Relaxed crystal structures

Pd3C2 (R-3m), relaxed in r2SCAN:
{"group": "R-3m", "cell": {"a": 2.64, "c": 28.163}, "sites": [["Pd", "3a", 0, 0, 0], ["Pd", "6c", 0, 0, 0.2488], ["C", "6c", 0, 0, 0.1712]]}

Pd3C2 (P-31m), relaxed in r2SCAN:
{"group": "P-31m", "cell": {"a": 4.849, "c": 13.023}, "sites": [["C", "2c", "1/3", "2/3", 0], ["C", "6i", 0.1666, 0.8334, 0], ["Pd", "2e", 0, 0, 0.245], ["Pd", "4h", "1/3", "2/3", 0.244], ["Pd", "6k", 0.3336, 0, 0.4159]]}

Pd3C2 (P31m), relaxed in r2SCAN:
{"group": "P31m", "cell": {"a": 4.849, "c": 13.055}, "sites": [["C", "2b", "1/3", "2/3", 0], ["C", "6d", 0.1667, 0.8333, 0], ["Pd", "3c", 0.3333, 0, 0.245], ["Pd", "3c", 0.6664, 0, 0.416], ["Pd", "1a", 0, 0, 0.5838], ["Pd", "2b", "1/3", "2/3", 0.584], ["Pd", "3c", 0.3332, 0, 0.755]]}

Pd3C2 (P-31m), relaxed in r2SCAN:
{"group": "P-31m", "cell": {"a": 4.861, "c": 38.568}, "sites": [["C", "2c", "1/3", "2/3", 0], ["C", "6i", 0.1667, 0.8333, 0], ["C", "4h", "1/3", "2/3", 0.0974], ["C", "12l", 0.1667, 0.3334, 0.0975], ["Pd", "6k", 0.6668, 0, 0.1826], ["Pd", "2e", 0, 0, 0.2404], ["Pd", "4h", "1/3", "2/3", 0.2404], ["Pd", "6k", 0.3334, 0, 0.2977], ["Pd", "6k", 0.6667, 0, 0.3554], ["Pd", "2e", 0, 0, 0.4133], ["Pd", "4h", "1/3", "2/3", 0.4133], ["Pd", "6k", 0.3333, 0, 0.4711]]}

Pd3C2 (C2/m), relaxed in r2SCAN:
{"group": "C2/m", "cell": {"a": 4.909, "b": 8.504, "c": 48.96, "beta": 92}, "sites": [["C", "4g", 0, 0.1667, 0], ["C", "4g", 0, 0.3333, 0], ["C", "8j", 0.25, 0.0833, 0], ["C", "8j", 0.2743, 0.1667, 0.073], ["C", "8j", 0.2742, 0.3334, 0.0729], ["C", "8j", 0.0242, 0.0833, 0.0729], ["C", "8j", 0.5243, 0.0833, 0.0729], ["C", "4i", 0.541, 0, 0.165], ["C", "4i", 0.2443, 0, 0.261], ["C", "4i", -0.0545, 0, 0.3567], ["C", "4i", 0.6487, 0, 0.4522], ["Pd", "4i", -0.1305, 0, 0.1416], ["Pd", "8j", -0.1332, 0.332, 0.1413], ["Pd", "4i", 0.2165, 0, 0.1892], ["Pd", "8j", 0.2139, 0.3336, 0.1899], ["Pd", "4i", 0.5722, 0, 0.2375], ["Pd", "8j", 0.5728, 0.3328, 0.2365], ["Pd", "4i", -0.0818, 0, 0.2848], ["Pd", "8j", -0.0825, 0.3328, 0.2856], ["Pd", "4i", 0.2725, 0, 0.333], ["Pd", "8j", 0.2731, 0.3329, 0.3322], ["Pd", "4i", 0.6192, 0, 0.3803], ["Pd", "8j", 0.6189, 0.3328, 0.3811], ["Pd", "4i", -0.025, 0, 0.4285], ["Pd", "8j", -0.0246, 0.3328, 0.4277], ["Pd", "4i", 0.3221, 0, 0.4759], ["Pd", "8j", 0.3218, 0.3328, 0.4767]]}

Pd3C2 (Immm), relaxed in r2SCAN:
{"group": "Immm", "cell": {"a": 3.004, "b": 9.955, "c": 4.166}, "sites": [["C", "4g", 0, 0.3474, 0], ["Pd", "2c", 0.5, 0.5, 0], ["Pd", "4h", 0, 0.3098, 0.5]]}

PdC (Fm-3m), relaxed in r2SCAN:
{"group": "Fm-3m", "cell": {"a": 4.405}, "sites": [["Pd", "4a", 0, 0, 0], ["C", "4b", 0.5, 0.5, 0.5]]}

Pd3C2 (C2/m), relaxed in r2SCAN:
{"group": "C2/m", "cell": {"a": 4.885, "b": 8.46, "c": 43.661, "beta": 90.09}, "sites": [["C", "4g", 0, 0.1666, 0], ["C", "4g", 0, 0.3334, 0], ["C", "8j", 0.25, 0.0834, 0], ["C", "8j", 0.25, 0.1666, 0.0817], ["C", "8j", 0.2501, 0.3334, 0.0818], ["C", "8j", 0.0001, 0.0833, 0.0817], ["C", "8j", 0.5, 0.0833, 0.0817], ["C", "4i", -0.0033, 0, 0.1852], ["C", "4i", 0.3324, 0, 0.3952], ["Pd", "4i", 0.3331, 0, 0.1586], ["Pd", "8j", 0.3289, 0.3319, 0.1585], ["Pd", "4i", 0.6649, 0, 0.2128], ["Pd", "8j", 0.6638, 0.3336, 0.2128], ["Pd", "4i", -0.0036, 0, 0.2655], ["Pd", "8j", -0.0023, 0.3329, 0.2646], ["Pd", "4i", 0.3327, 0, 0.3154], ["Pd", "8j", 0.3308, 0.3327, 0.3163], ["Pd", "4i", 0.6658, 0, 0.368], ["Pd", "8j", 0.6647, 0.333, 0.368], ["Pd", "4i", -0.0012, 0, 0.4224], ["Pd", "8j", 0.0001, 0.333, 0.4225], ["Pd", "4i", 0.3318, 0, 0.475], ["Pd", "8j", 0.3334, 0.333, 0.4741]]}

Pd6C (C2/m), relaxed in r2SCAN:
{"group": "C2/m", "cell": {"a": 4.923, "b": 8.529, "c": 4.935, "beta": 109.2}, "sites": [["C", "2a", 0, 0, 0], ["Pd", "4i", 0.7472, 0, 0.2477], ["Pd", "8j", 0.7493, 0.3329, 0.2561]]}

Pd3C2 (P-1), relaxed in r2SCAN:
{"group": "P-1", "cell": {"a": 4.858, "b": 4.858, "c": 25.702, "alpha": 88.32, "beta": 86.46, "gamma": 60}, "sites": [["Pd", "2i", 0.0145, 0.1662, 0.4565], ["Pd", "2i", 0.0434, 0.4985, 0.3696], ["Pd", "2i", 0.072, 0.8306, 0.2834], ["Pd", "2i", 0.1009, 0.1633, 0.1967], ["Pd", "2i", 0.2322, 0.1701, 0.8037], ["Pd", "2i", 0.2616, 0.5021, 0.7166], ["Pd", "2i", 0.29, 0.8348, 0.6304], ["Pd", "2i", 0.3189, 0.1672, 0.5435], ["Pd", "2i", 0.3478, 0.4995, 0.4565], ["Pd", "2i", 0.3767, 0.8319, 0.3696], ["Pd", "2i", 0.4057, 0.1642, 0.2834], ["Pd", "2i", 0.4344, 0.4966, 0.1963], ["C", "2i", 0.0232, 0.0002, 0.9313], ["C", "2i", 0.0232, 0.5003, 0.9313], ["C", "2i", 0.19, 0.1669, 0.9311], ["C", "2i", 0.1899, 0.6669, 0.9313], ["C", "2i", 0.31, 0.3331, 0.0687], ["C", "2i", 0.31, 0.8332, 0.0687], ["C", "2i", 0.4767, 0.4998, 0.0689], ["C", "2i", 0.4766, 0.9998, 0.0687]]}
